Relaxed structures from a DFT study of an adlayer of Cp on Al-terminated Al3Ti(110)

They can include metastable forms and reference structures, such as a clean host or a free molecule. Learned potentials proposed many of the starting structures, and made any amorphous part.

A slab (Al66C5H5Ti18), relaxed in rev-vdW-DF2 with the first 48 atoms held:
94
Lattice="10.842 0 0 -2.7105 12.9145 0 0 0 27.5" pbc="T T F"
Al 1.355 2.152 6
Al 4.066 2.152 6
Al 6.776 2.152 6
Al 9.487 2.152 6
Al -1.355 6.457 6
Al 1.355 6.457 6
Al 4.066 6.457 6
Al 6.776 6.457 6
Al -1.355 10.762 6
Al 1.355 10.762 6
Al 4.066 10.762 6
Al 6.776 10.762 6
Al 0 0 7.355
Ti 2.711 0 7.355
Al 5.421 0 7.355
Ti 8.132 0 7.355
Ti 0 4.305 7.355
Al 2.71 4.305 7.355
Ti 5.421 4.305 7.355
Al 8.132 4.305 7.355
Al 0 8.61 7.355
Ti 2.711 8.61 7.355
Al 5.421 8.61 7.355
Ti 8.131 8.61 7.355
Al 1.355 2.152 8.71
Al 4.066 2.152 8.71
Al 6.776 2.152 8.71
Al 9.487 2.152 8.71
Al -1.355 6.457 8.71
Al 1.355 6.457 8.71
Al 4.066 6.457 8.71
Al 6.776 6.457 8.71
Al -1.355 10.762 8.71
Al 1.355 10.762 8.71
Al 4.066 10.762 8.71
Al 6.776 10.762 8.71
Ti 0 0 10.066
Al 2.711 0 10.066
Ti 5.421 0 10.066
Al 8.132 0 10.066
Al 0 4.305 10.066
Ti 2.71 4.305 10.066
Al 5.421 4.305 10.066
Ti 8.132 4.305 10.066
Ti 0 8.61 10.066
Al 2.711 8.61 10.066
Ti 5.421 8.61 10.066
Al 8.131 8.61 10.066
Al 1.353 2.157 11.419
Al 4.068 2.157 11.415
Al 6.778 2.154 11.393
Al 9.485 2.154 11.393
Al -1.353 6.458 11.408
Al 1.353 6.453 11.408
Al 4.066 6.452 11.407
Al 6.774 6.457 11.409
Al -1.354 10.764 11.408
Al 1.355 10.763 11.406
Al 4.067 10.762 11.412
Al 6.776 10.763 11.411
Ti 2.71 0.013 12.769
Ti 8.132 0 12.774
Ti -0.01 4.3 12.762
Ti 5.429 4.299 12.764
Ti 2.711 8.597 12.789
Ti 8.13 8.608 12.787
Al 2.71 4.261 12.932
Al 8.131 4.315 12.947
Al 0.006 0.008 12.98
Al 5.416 0.006 12.977
Al -0.001 8.603 12.97
Al 5.421 8.606 12.969
Al 6.786 2.167 14.031
Al 9.474 2.164 14.03
Al -1.353 6.446 14.062
Al 1.351 6.433 14.06
Al 4.069 6.437 14.055
Al 6.772 6.446 14.063
Al -1.351 10.767 14.056
Al 1.351 10.763 14.054
Al 4.064 10.757 14.068
Al 6.775 10.76 14.065
Al 1.344 2.144 14.193
Al 4.076 2.132 14.186
C 1.894 2.569 16.361
C 3.331 2.724 16.351
H 3.855 3.678 16.374
H 1.193 3.397 16.479
C 3.895 1.446 16.619
C 1.625 1.196 16.657
H 4.958 1.234 16.73
C 2.843 0.516 16.783
H 0.633 0.755 16.755
H 0.252 12.363 16.956

A slab (Al66C5H5Ti18), relaxed in rev-vdW-DF2 with the first 48 atoms held:
94
Lattice="10.842 0 0 -2.7105 12.9145 0 0 0 27.5" pbc="T T F"
Al 1.355 2.152 6
Al 4.066 2.152 6
Al 6.776 2.152 6
Al 9.487 2.152 6
Al -1.355 6.457 6
Al 1.355 6.457 6
Al 4.066 6.457 6
Al 6.776 6.457 6
Al -1.355 10.762 6
Al 1.355 10.762 6
Al 4.066 10.762 6
Al 6.776 10.762 6
Al 0 0 7.355
Ti 2.711 0 7.355
Al 5.421 0 7.355
Ti 8.132 0 7.355
Ti 0 4.305 7.355
Al 2.71 4.305 7.355
Ti 5.421 4.305 7.355
Al 8.132 4.305 7.355
Al 0 8.61 7.355
Ti 2.711 8.61 7.355
Al 5.421 8.61 7.355
Ti 8.131 8.61 7.355
Al 1.355 2.152 8.71
Al 4.066 2.152 8.71
Al 6.776 2.152 8.71
Al 9.487 2.152 8.71
Al -1.355 6.457 8.71
Al 1.355 6.457 8.71
Al 4.066 6.457 8.71
Al 6.776 6.457 8.71
Al -1.355 10.762 8.71
Al 1.355 10.762 8.71
Al 4.066 10.762 8.71
Al 6.776 10.762 8.71
Ti 0 0 10.066
Al 2.711 0 10.066
Ti 5.421 0 10.066
Al 8.132 0 10.066
Al 0 4.305 10.066
Ti 2.71 4.305 10.066
Al 5.421 4.305 10.066
Ti 8.132 4.305 10.066
Ti 0 8.61 10.066
Al 2.711 8.61 10.066
Ti 5.421 8.61 10.066
Al 8.131 8.61 10.066
Al 1.357 2.152 11.412
Al 4.065 2.153 11.412
Al 6.777 2.152 11.406
Al 9.486 2.151 11.407
Al 1.357 6.458 11.409
Al 4.065 6.462 11.407
Al 6.778 6.462 11.408
Al 9.484 6.457 11.408
Al -1.354 10.761 11.394
Al 1.353 10.761 11.393
Al 4.064 10.758 11.416
Al 6.778 10.757 11.416
Ti 2.71 0 12.774
Ti 0.001 4.307 12.787
Ti 5.42 4.318 12.789
Ti 2.702 8.615 12.764
Ti 8.14 8.615 12.764
Ti 5.421 12.903 12.767
Al 0 8.601 12.947
Al 5.421 8.654 12.93
Al 2.71 4.31 12.97
Al 8.132 4.311 12.97
Al 2.716 12.908 12.978
Al 8.126 12.908 12.979
Al -1.344 10.751 14.031
Al 1.344 10.75 14.032
Al 9.482 2.148 14.055
Al 1.356 2.155 14.066
Al 4.066 2.158 14.067
Al 6.78 2.151 14.054
Al -1.358 6.469 14.062
Al 1.358 6.469 14.063
Al 4.062 6.479 14.057
Al 6.78 6.48 14.059
Al 4.055 10.778 14.189
Al 6.786 10.778 14.187
H 4.099 9.378 16.423
H 6.777 9.403 16.431
C 4.706 10.281 16.352
C 6.154 10.294 16.353
C 4.276 11.607 16.643
C 6.559 11.629 16.646
H 3.239 11.928 16.744
H 7.59 11.97 16.744
C 5.41 12.427 16.793
H 8.111 0.586 16.971

A slab (Al66C5H5Ti18), relaxed in rev-vdW-DF2 with the first 48 atoms held:
94
Lattice="10.842 0 0 -2.7105 12.9145 0 0 0 27.5" pbc="T T F"
Al 1.355 2.152 6
Al 4.066 2.152 6
Al 6.776 2.152 6
Al 9.487 2.152 6
Al -1.355 6.457 6
Al 1.355 6.457 6
Al 4.066 6.457 6
Al 6.776 6.457 6
Al -1.355 10.762 6
Al 1.355 10.762 6
Al 4.066 10.762 6
Al 6.776 10.762 6
Al 0 0 7.355
Ti 2.711 0 7.355
Al 5.421 0 7.355
Ti 8.132 0 7.355
Ti 0 4.305 7.355
Al 2.71 4.305 7.355
Ti 5.421 4.305 7.355
Al 8.132 4.305 7.355
Al 0 8.61 7.355
Ti 2.711 8.61 7.355
Al 5.421 8.61 7.355
Ti 8.131 8.61 7.355
Al 1.355 2.152 8.71
Al 4.066 2.152 8.71
Al 6.776 2.152 8.71
Al 9.487 2.152 8.71
Al -1.355 6.457 8.71
Al 1.355 6.457 8.71
Al 4.066 6.457 8.71
Al 6.776 6.457 8.71
Al -1.355 10.762 8.71
Al 1.355 10.762 8.71
Al 4.066 10.762 8.71
Al 6.776 10.762 8.71
Ti 0 0 10.066
Al 2.711 0 10.066
Ti 5.421 0 10.066
Al 8.132 0 10.066
Al 0 4.305 10.066
Ti 2.71 4.305 10.066
Al 5.421 4.305 10.066
Ti 8.132 4.305 10.066
Ti 0 8.61 10.066
Al 2.711 8.61 10.066
Ti 5.421 8.61 10.066
Al 8.131 8.61 10.066
Al 1.354 2.152 11.412
Al 4.067 2.154 11.407
Al 6.775 2.153 11.406
Al 9.487 2.152 11.412
Al -1.353 6.458 11.393
Al 1.354 6.459 11.394
Al 4.064 6.461 11.414
Al 6.779 6.462 11.418
Al -1.357 10.762 11.409
Al 1.358 10.762 11.408
Al 4.064 10.758 11.407
Al 6.777 10.757 11.408
Ti 0.001 4.304 12.774
Ti 5.421 4.316 12.768
Ti 2.703 8.603 12.765
Ti 8.142 8.605 12.763
Ti -0.001 12.912 12.787
Ti 5.422 12.901 12.788
Al 0.001 8.619 12.947
Al 5.422 8.564 12.933
Al 2.716 4.309 12.976
Al 8.126 4.314 12.98
Al -2.71 12.909 12.97
Al 2.711 12.908 12.969
Al -1.341 6.467 14.03
Al 1.347 6.471 14.031
Al 1.355 2.15 14.066
Al 9.487 2.147 14.067
Al 4.072 2.156 14.054
Al 6.773 2.154 14.055
Al 1.359 10.75 14.062
Al 4.063 10.741 14.057
Al 6.781 10.738 14.058
Al -1.358 10.75 14.063
Al 4.056 6.434 14.183
Al 6.788 6.447 14.196
C 6.24 6.852 16.363
C 4.803 7.011 16.353
H 4.281 7.967 16.377
H 6.942 7.677 16.488
C 4.236 5.736 16.62
H 3.172 5.524 16.727
C 6.504 5.478 16.66
C 5.284 4.801 16.785
H 7.495 5.034 16.757
H 5.161 3.735 16.957

A slab (Al66C5H5Ti18), relaxed in rev-vdW-DF2 with the first 48 atoms held:
94
Lattice="10.842 0 0 -2.7105 12.9145 0 0 0 27.5" pbc="T T F"
Al 1.355 2.152 6
Al 4.066 2.152 6
Al 6.776 2.152 6
Al 9.487 2.152 6
Al -1.355 6.457 6
Al 1.355 6.457 6
Al 4.066 6.457 6
Al 6.776 6.457 6
Al -1.355 10.762 6
Al 1.355 10.762 6
Al 4.066 10.762 6
Al 6.776 10.762 6
Al 0 0 7.355
Ti 2.711 0 7.355
Al 5.421 0 7.355
Ti 8.132 0 7.355
Ti 0 4.305 7.355
Al 2.71 4.305 7.355
Ti 5.421 4.305 7.355
Al 8.132 4.305 7.355
Al 0 8.61 7.355
Ti 2.711 8.61 7.355
Al 5.421 8.61 7.355
Ti 8.131 8.61 7.355
Al 1.355 2.152 8.71
Al 4.066 2.152 8.71
Al 6.776 2.152 8.71
Al 9.487 2.152 8.71
Al -1.355 6.457 8.71
Al 1.355 6.457 8.71
Al 4.066 6.457 8.71
Al 6.776 6.457 8.71
Al -1.355 10.762 8.71
Al 1.355 10.762 8.71
Al 4.066 10.762 8.71
Al 6.776 10.762 8.71
Ti 0 0 10.066
Al 2.711 0 10.066
Ti 5.421 0 10.066
Al 8.132 0 10.066
Al 0 4.305 10.066
Ti 2.71 4.305 10.066
Al 5.421 4.305 10.066
Ti 8.132 4.305 10.066
Ti 0 8.61 10.066
Al 2.711 8.61 10.066
Ti 5.421 8.61 10.066
Al 8.131 8.61 10.066
Al 1.356 2.152 11.411
Al 4.065 2.151 11.411
Al 6.777 2.151 11.407
Al 9.486 2.151 11.407
Al 1.357 6.456 11.409
Al 4.065 6.463 11.409
Al 6.778 6.462 11.408
Al 9.483 6.456 11.408
Al -1.354 10.761 11.387
Al 1.352 10.762 11.386
Al 4.062 10.761 11.421
Al 6.779 10.761 11.418
Ti 2.71 0 12.773
Ti 0 4.305 12.786
Ti 5.42 4.316 12.788
Ti 2.699 8.612 12.759
Ti 8.14 8.615 12.762
Ti 5.42 12.901 12.777
Al -0.001 8.592 12.945
Al 2.71 4.312 12.97
Al 8.131 4.312 12.967
Al 5.421 8.665 12.952
Al 2.716 12.904 12.978
Al 8.126 12.909 12.974
Al -1.343 10.745 14.017
Al 1.338 10.749 14.017
Al 1.356 2.156 14.065
Al 4.066 2.159 14.066
Al 6.779 2.154 14.055
Al 9.481 2.152 14.054
Al 1.358 6.468 14.063
Al 4.061 6.485 14.058
Al 6.78 6.481 14.057
Al 9.483 6.468 14.063
Al 4.047 10.768 14.207
Al 6.792 10.785 14.2
H 5.689 8.88 16.342
C 5.564 9.96 16.403
C 4.316 10.654 16.455
C 6.604 10.922 16.513
H 3.361 10.169 16.657
H 7.65 10.683 16.705
C 4.613 12.047 16.673
C 5.991 12.207 16.699
H 9.238 0.233 16.807
H 3.871 12.839 16.763

A slab (Al66C5H5Ti18), relaxed in rev-vdW-DF2 with the first 48 atoms held:
94
Lattice="10.842 0 0 -2.7105 12.9145 0 0 0 27.5" pbc="T T F"
Al 1.355 2.152 6
Al 4.066 2.152 6
Al 6.776 2.152 6
Al 9.487 2.152 6
Al -1.355 6.457 6
Al 1.355 6.457 6
Al 4.066 6.457 6
Al 6.776 6.457 6
Al -1.355 10.762 6
Al 1.355 10.762 6
Al 4.066 10.762 6
Al 6.776 10.762 6
Al 0 0 7.355
Ti 2.711 0 7.355
Al 5.421 0 7.355
Ti 8.132 0 7.355
Ti 0 4.305 7.355
Al 2.71 4.305 7.355
Ti 5.421 4.305 7.355
Al 8.132 4.305 7.355
Al 0 8.61 7.355
Ti 2.711 8.61 7.355
Al 5.421 8.61 7.355
Ti 8.131 8.61 7.355
Al 1.355 2.152 8.71
Al 4.066 2.152 8.71
Al 6.776 2.152 8.71
Al 9.487 2.152 8.71
Al -1.355 6.457 8.71
Al 1.355 6.457 8.71
Al 4.066 6.457 8.71
Al 6.776 6.457 8.71
Al -1.355 10.762 8.71
Al 1.355 10.762 8.71
Al 4.066 10.762 8.71
Al 6.776 10.762 8.71
Ti 0 0 10.066
Al 2.711 0 10.066
Ti 5.421 0 10.066
Al 8.132 0 10.066
Al 0 4.305 10.066
Ti 2.71 4.305 10.066
Al 5.421 4.305 10.066
Ti 8.132 4.305 10.066
Ti 0 8.61 10.066
Al 2.711 8.61 10.066
Ti 5.421 8.61 10.066
Al 8.131 8.61 10.066
Al 1.356 2.151 11.411
Al 4.065 2.152 11.411
Al 6.777 2.151 11.406
Al 9.486 2.151 11.408
Al 1.358 6.457 11.409
Al 4.065 6.463 11.407
Al 6.778 6.462 11.409
Al 9.484 6.456 11.408
Al -1.353 10.761 11.387
Al 1.353 10.761 11.387
Al 4.062 10.761 11.418
Al 6.78 10.76 11.421
Ti 2.711 0 12.773
Ti 0.001 4.306 12.786
Ti 5.421 4.316 12.788
Ti 2.701 8.615 12.763
Ti 8.143 8.613 12.759
Ti 5.421 12.901 12.777
Al 0.001 8.593 12.945
Al 2.711 4.311 12.968
Al 8.132 4.313 12.968
Al 5.421 8.664 12.951
Al 2.716 12.908 12.974
Al 8.125 12.905 12.979
Al -1.339 10.749 14.017
Al 1.343 10.745 14.018
Al 1.357 2.155 14.065
Al 4.067 2.159 14.067
Al 6.781 2.155 14.053
Al 9.483 2.151 14.056
Al -1.357 6.468 14.062
Al 1.359 6.468 14.064
Al 4.062 6.48 14.055
Al 6.781 6.485 14.06
Al 4.049 10.787 14.201
Al 6.793 10.767 14.204
H 5.075 8.894 16.343
C 5.237 9.969 16.4
C 6.508 10.622 16.446
C 4.231 10.965 16.521
H 7.447 10.105 16.644
H 3.177 10.762 16.71
C 6.258 12.023 16.668
C 4.886 12.228 16.702
H 7.092 0.271 16.815
H 7.026 12.79 16.756

A slab (Al66C10H10Ti18), relaxed in rev-vdW-DF2 with the first 48 atoms held:
104
Lattice="10.842 0 0 -2.7105 12.9145 0 0 0 27.5" pbc="T T F"
Al 1.355 2.152 6
Al 4.066 2.152 6
Al 6.776 2.152 6
Al 9.487 2.152 6
Al -1.355 6.457 6
Al 1.355 6.457 6
Al 4.066 6.457 6
Al 6.776 6.457 6
Al -1.355 10.762 6
Al 1.355 10.762 6
Al 4.066 10.762 6
Al 6.776 10.762 6
Al 0 0 7.355
Ti 2.711 0 7.355
Al 5.421 0 7.355
Ti 8.132 0 7.355
Ti 0 4.305 7.355
Al 2.71 4.305 7.355
Ti 5.421 4.305 7.355
Al 8.132 4.305 7.355
Al 0 8.61 7.355
Ti 2.711 8.61 7.355
Al 5.421 8.61 7.355
Ti 8.131 8.61 7.355
Al 1.355 2.152 8.71
Al 4.066 2.152 8.71
Al 6.776 2.152 8.71
Al 9.487 2.152 8.71
Al -1.355 6.457 8.71
Al 1.355 6.457 8.71
Al 4.066 6.457 8.71
Al 6.776 6.457 8.71
Al -1.355 10.762 8.71
Al 1.355 10.762 8.71
Al 4.066 10.762 8.71
Al 6.776 10.762 8.71
Ti 0 0 10.066
Al 2.711 0 10.066
Ti 5.421 0 10.066
Al 8.132 0 10.066
Al 0 4.305 10.066
Ti 2.71 4.305 10.066
Al 5.421 4.305 10.066
Ti 8.132 4.305 10.066
Ti 0 8.61 10.066
Al 2.711 8.61 10.066
Ti 5.421 8.61 10.066
Al 8.131 8.61 10.066
Al 1.352 2.15 11.417
Al 4.069 2.152 11.42
Al 6.78 2.152 11.385
Al 9.484 2.152 11.387
Al -1.354 6.457 11.408
Al 1.357 6.452 11.409
Al 4.066 6.457 11.41
Al 6.776 6.463 11.41
Al -1.352 10.763 11.385
Al 1.352 10.762 11.386
Al 4.062 10.764 11.416
Al 6.78 10.763 11.42
Ti 2.711 0.013 12.774
Ti -0.008 4.299 12.767
Ti 5.432 4.313 12.765
Ti 2.703 8.604 12.769
Ti 8.142 8.613 12.763
Ti 5.422 12.901 12.774
Al 0.002 8.585 12.948
Al 5.42 0.005 12.985
Al 2.711 4.261 12.957
Al 8.133 4.33 12.95
Al 5.422 8.653 12.958
Al 8.131 12.91 12.984
Al 6.796 2.17 14.01
Al 9.472 2.17 14.012
Al -1.334 10.748 14.01
Al 1.342 10.742 14.013
Al 1.355 6.449 14.06
Al -1.353 6.457 14.065
Al 4.067 6.453 14.056
Al 6.779 6.471 14.063
Al 1.34 2.139 14.192
Al 4.085 2.162 14.202
Al 4.049 10.773 14.195
Al 6.794 10.755 14.199
C 2.528 2.931 16.415
H 2.364 4.006 16.367
H 5.063 8.909 16.368
C 5.233 9.984 16.415
C 6.508 10.629 16.449
C 1.523 1.933 16.522
C 3.8 2.28 16.451
C 4.233 10.987 16.523
H 7.445 10.108 16.648
H 4.321 0.109 16.73
C 2.179 0.668 16.686
C 3.552 0.876 16.654
H 0.469 2.134 16.71
H 4.739 2.796 16.652
H 3.177 10.79 16.713
C 6.267 12.034 16.652
C 4.895 12.249 16.686
H 7.039 12.798 16.728
H 7.11 0.298 16.785
H -1.031 12.62 16.784

A slab (Al66C10H10Ti18), relaxed in rev-vdW-DF2 with the first 48 atoms held:
104
Lattice="10.842 0 0 -2.7105 12.9145 0 0 0 27.5" pbc="T T F"
Al 1.355 2.152 6
Al 4.066 2.152 6
Al 6.776 2.152 6
Al 9.487 2.152 6
Al -1.355 6.457 6
Al 1.355 6.457 6
Al 4.066 6.457 6
Al 6.776 6.457 6
Al -1.355 10.762 6
Al 1.355 10.762 6
Al 4.066 10.762 6
Al 6.776 10.762 6
Al 0 0 7.355
Ti 2.711 0 7.355
Al 5.421 0 7.355
Ti 8.132 0 7.355
Ti 0 4.305 7.355
Al 2.71 4.305 7.355
Ti 5.421 4.305 7.355
Al 8.132 4.305 7.355
Al 0 8.61 7.355
Ti 2.711 8.61 7.355
Al 5.421 8.61 7.355
Ti 8.131 8.61 7.355
Al 1.355 2.152 8.71
Al 4.066 2.152 8.71
Al 6.776 2.152 8.71
Al 9.487 2.152 8.71
Al -1.355 6.457 8.71
Al 1.355 6.457 8.71
Al 4.066 6.457 8.71
Al 6.776 6.457 8.71
Al -1.355 10.762 8.71
Al 1.355 10.762 8.71
Al 4.066 10.762 8.71
Al 6.776 10.762 8.71
Ti 0 0 10.066
Al 2.711 0 10.066
Ti 5.421 0 10.066
Al 8.132 0 10.066
Al 0 4.305 10.066
Ti 2.71 4.305 10.066
Al 5.421 4.305 10.066
Ti 8.132 4.305 10.066
Ti 0 8.61 10.066
Al 2.711 8.61 10.066
Ti 5.421 8.61 10.066
Al 8.131 8.61 10.066
Al 1.352 2.15 11.416
Al 4.069 2.152 11.42
Al 6.78 2.152 11.385
Al 9.484 2.152 11.387
Al -1.354 6.457 11.408
Al 1.357 6.452 11.409
Al 4.066 6.457 11.409
Al 6.776 6.463 11.41
Al -1.352 10.763 11.386
Al 1.352 10.762 11.387
Al 4.062 10.764 11.416
Al 6.779 10.762 11.42
Ti 2.711 0.014 12.774
Ti -0.007 4.299 12.767
Ti 5.432 4.313 12.765
Ti 2.703 8.604 12.769
Ti 8.143 8.613 12.763
Ti 5.422 12.901 12.774
Al 0.002 8.586 12.948
Al 5.42 0.005 12.986
Al 2.711 4.262 12.955
Al 8.133 4.33 12.951
Al 5.422 8.652 12.956
Al 8.13 12.909 12.985
Al 6.796 2.169 14.012
Al 9.472 2.169 14.014
Al -1.333 10.749 14.011
Al 1.343 10.742 14.015
Al 1.355 6.45 14.059
Al -1.353 6.457 14.065
Al 4.067 6.452 14.056
Al 6.78 6.471 14.063
Al 1.34 2.138 14.19
Al 4.084 2.165 14.203
Al 4.05 10.774 14.193
Al 6.794 10.752 14.199
C 3.775 2.332 16.44
C 2.475 2.927 16.408
H 2.263 3.994 16.36
H 4.971 8.923 16.362
C 5.184 9.99 16.409
C 6.485 10.583 16.439
C 1.516 1.886 16.532
C 4.227 11.032 16.533
H 4.691 2.89 16.635
H 7.401 10.023 16.632
H 4.391 0.187 16.734
C 2.226 0.652 16.697
C 3.589 0.92 16.655
H 0.453 2.04 16.712
H 3.163 10.88 16.715
C 6.302 11.995 16.653
C 4.939 12.265 16.696
H 7.105 12.726 16.73
H 7.195 0.333 16.802
H -0.941 12.585 16.803

A slab (Al66C10H10Ti18), relaxed in rev-vdW-DF2 with the first 48 atoms held:
104
Lattice="10.842 0 0 -2.7105 12.9145 0 0 0 27.5" pbc="T T F"
Al 1.355 2.152 6
Al 4.066 2.152 6
Al 6.776 2.152 6
Al 9.487 2.152 6
Al -1.355 6.457 6
Al 1.355 6.457 6
Al 4.066 6.457 6
Al 6.776 6.457 6
Al -1.355 10.762 6
Al 1.355 10.762 6
Al 4.066 10.762 6
Al 6.776 10.762 6
Al 0 0 7.355
Ti 2.711 0 7.355
Al 5.421 0 7.355
Ti 8.132 0 7.355
Ti 0 4.305 7.355
Al 2.71 4.305 7.355
Ti 5.421 4.305 7.355
Al 8.132 4.305 7.355
Al 0 8.61 7.355
Ti 2.711 8.61 7.355
Al 5.421 8.61 7.355
Ti 8.131 8.61 7.355
Al 1.355 2.152 8.71
Al 4.066 2.152 8.71
Al 6.776 2.152 8.71
Al 9.487 2.152 8.71
Al -1.355 6.457 8.71
Al 1.355 6.457 8.71
Al 4.066 6.457 8.71
Al 6.776 6.457 8.71
Al -1.355 10.762 8.71
Al 1.355 10.762 8.71
Al 4.066 10.762 8.71
Al 6.776 10.762 8.71
Ti 0 0 10.066
Al 2.711 0 10.066
Ti 5.421 0 10.066
Al 8.132 0 10.066
Al 0 4.305 10.066
Ti 2.71 4.305 10.066
Al 5.421 4.305 10.066
Ti 8.132 4.305 10.066
Ti 0 8.61 10.066
Al 2.711 8.61 10.066
Ti 5.421 8.61 10.066
Al 8.131 8.61 10.066
Al 1.359 2.153 11.42
Al 4.069 2.153 11.386
Al 6.773 2.152 11.386
Al 9.483 2.154 11.416
Al -1.352 6.457 11.385
Al 1.353 6.457 11.387
Al 4.062 6.455 11.416
Al 6.78 6.457 11.42
Al -1.356 10.768 11.41
Al 1.356 10.762 11.408
Al 4.067 10.757 11.409
Al 6.777 10.762 11.41
Ti 2.722 0.003 12.763
Ti 0.001 4.292 12.774
Ti 5.422 4.318 12.774
Ti 2.703 8.604 12.767
Ti 8.143 8.618 12.765
Ti 5.413 12.909 12.769
Al 2.712 12.89 12.948
Al 0.001 0.043 12.958
Al 2.71 4.3 12.985
Al 8.131 4.31 12.985
Al 0.002 8.635 12.95
Al 5.421 8.566 12.957
Al 4.088 2.138 14.011
Al 6.763 2.132 14.014
Al -1.335 6.474 14.011
Al 1.34 6.474 14.013
Al -1.352 10.776 14.063
Al 1.357 10.762 14.065
Al 4.066 10.754 14.06
Al 6.778 10.757 14.056
Al 1.373 2.144 14.199
Al 9.47 2.164 14.194
Al 4.05 6.444 14.191
Al 6.795 6.468 14.202
H 10.454 0.305 16.368
C -0.204 1.377 16.414
C 1.08 2.005 16.445
C 6.506 6.593 16.449
C 5.229 7.234 16.415
H 5.057 8.308 16.368
C 9.652 2.394 16.526
C 4.233 6.228 16.523
H 2.01 1.471 16.643
H 7.442 7.116 16.649
H 8.594 2.212 16.714
C 0.858 3.413 16.65
C -0.511 3.646 16.687
H 1.641 4.167 16.725
H 7.044 4.425 16.728
C 4.898 4.968 16.686
C 6.27 5.187 16.652
H 3.176 6.421 16.711
H 4.406 4.003 16.784
H 9.849 4.617 16.787

A slab (Al66C10H10Ti18), relaxed in rev-vdW-DF2 with the first 48 atoms held:
104
Lattice="10.842 0 0 -2.7105 12.9145 0 0 0 27.5" pbc="T T F"
Al 1.355 2.152 6
Al 4.066 2.152 6
Al 6.776 2.152 6
Al 9.487 2.152 6
Al -1.355 6.457 6
Al 1.355 6.457 6
Al 4.066 6.457 6
Al 6.776 6.457 6
Al -1.355 10.762 6
Al 1.355 10.762 6
Al 4.066 10.762 6
Al 6.776 10.762 6
Al 0 0 7.355
Ti 2.711 0 7.355
Al 5.421 0 7.355
Ti 8.132 0 7.355
Ti 0 4.305 7.355
Al 2.71 4.305 7.355
Ti 5.421 4.305 7.355
Al 8.132 4.305 7.355
Al 0 8.61 7.355
Ti 2.711 8.61 7.355
Al 5.421 8.61 7.355
Ti 8.131 8.61 7.355
Al 1.355 2.152 8.71
Al 4.066 2.152 8.71
Al 6.776 2.152 8.71
Al 9.487 2.152 8.71
Al -1.355 6.457 8.71
Al 1.355 6.457 8.71
Al 4.066 6.457 8.71
Al 6.776 6.457 8.71
Al -1.355 10.762 8.71
Al 1.355 10.762 8.71
Al 4.066 10.762 8.71
Al 6.776 10.762 8.71
Ti 0 0 10.066
Al 2.711 0 10.066
Ti 5.421 0 10.066
Al 8.132 0 10.066
Al 0 4.305 10.066
Ti 2.71 4.305 10.066
Al 5.421 4.305 10.066
Ti 8.132 4.305 10.066
Ti 0 8.61 10.066
Al 2.711 8.61 10.066
Ti 5.421 8.61 10.066
Al 8.131 8.61 10.066
Al 1.358 2.153 11.386
Al 4.062 2.152 11.385
Al 6.773 2.152 11.42
Al 9.491 2.151 11.416
Al -1.356 6.457 11.41
Al 1.354 6.462 11.409
Al 4.065 6.457 11.408
Al 6.777 6.452 11.41
Al -1.359 10.763 11.42
Al 1.359 10.764 11.416
Al 4.068 10.762 11.387
Al 6.772 10.762 11.385
Ti 8.131 0.013 12.773
Ti 0.008 4.31 12.769
Ti 5.41 4.302 12.763
Ti 2.718 8.615 12.767
Ti 8.12 8.602 12.765
Ti -0.001 12.901 12.773
Al 2.709 4.329 12.948
Al 5.422 0.005 12.984
Al 8.131 4.261 12.959
Al 5.419 8.584 12.95
Al 0 8.654 12.957
Al -2.71 12.91 12.984
Al 1.368 2.172 14.013
Al 4.044 2.167 14.01
Al 4.081 10.745 14.012
Al 6.757 10.745 14.01
Al 6.773 6.443 14.063
Al -1.357 6.462 14.056
Al 1.355 6.466 14.06
Al 4.064 6.457 14.065
Al 9.504 2.142 14.194
Al 6.758 2.159 14.199
Al -1.374 10.752 14.202
Al 1.371 10.776 14.192
C 7.044 2.28 16.449
C 8.317 2.928 16.416
H 8.483 4.004 16.37
H 0.353 8.911 16.368
C 0.186 9.986 16.415
C 9.319 1.928 16.523
C -1.088 10.634 16.451
C 1.188 10.987 16.522
H 6.105 2.797 16.649
H 6.519 0.107 16.725
C 8.661 0.664 16.684
C 7.289 0.875 16.651
H 10.374 2.127 16.713
H -2.026 10.116 16.652
H 2.243 10.788 16.711
C -0.844 12.038 16.653
C 0.529 12.25 16.686
H -1.614 12.805 16.729
H 3.736 0.299 16.784
H 6.449 12.616 16.782
